Hexagonal Cd3BiSbAs2 from first principles

Cd3BiSbAs2 was built from Mg3BiPAs2 (P-6m2; itself a randomly generated crystal) by replacing Mg by Cd, then replacing P by Sb.

r2SCAN: meta-GGA DFT (VASP), gave the structure
LDA: plane-wave DFT (VASP), relaxed for itself
PET-OMat-S: machine-learned potential, relaxed for itself

Computing times, on virtual CPUs of a shared server
Method | k-points | One run
r2SCAN (VASP) | 10×10×4 | not given
r2SCAN (GPAW) | 10×10×4 | 6.4 min on 8 CPUs
LDA (VASP) | 10×10×4 | not given
PET-OMat-S | n/a | under 1 s on 1 CPU
One run is the wall time to compute the 7-atom cell from scratch, at fixed geometry with those k-points, plus any analysis of its bands, orbitals and charges, which differs between methods.

A machine-learned potential finds that this structure, once disturbed, distorts and gains at least 121 meV per atom. The density of states is a broadened average over interpolated bands, and can be 20% or more from the value at the Fermi level itself.

{"space_group": "P-6m2 (No. 187)", "abc_angstrom": [4.944, 4.944, 11.263], "angles": [90, 90, 120], "sites": [["Cd", "1f", 0.6667, 0.3333, 0.5], ["Cd", "2g", 0, 0, 0.2651], ["Sb", "1a", 0, 0, 0], ["As", "2i", 0.6667, 0.3333, 0.2765], ["Bi", "1e", 0.6667, 0.3333, 0]]}

Property | r2SCAN | LDA | PET-OMat-S
Formation energy (eV/atom) | 0.138 | 0.267 | 0.165
Volume per atom (Å³) | 34.06 | 32.26 | 35.16
Density of states at E_F (states/eV per atom) | 0.19 | 0.24 | n/a

It has no band gap in r2SCAN.

At 0 K, PET-OMat-S finds it unstable, with imaginary vibration at the zone centre (down to 53i cm⁻¹). In r2SCAN it is unstable against its elements.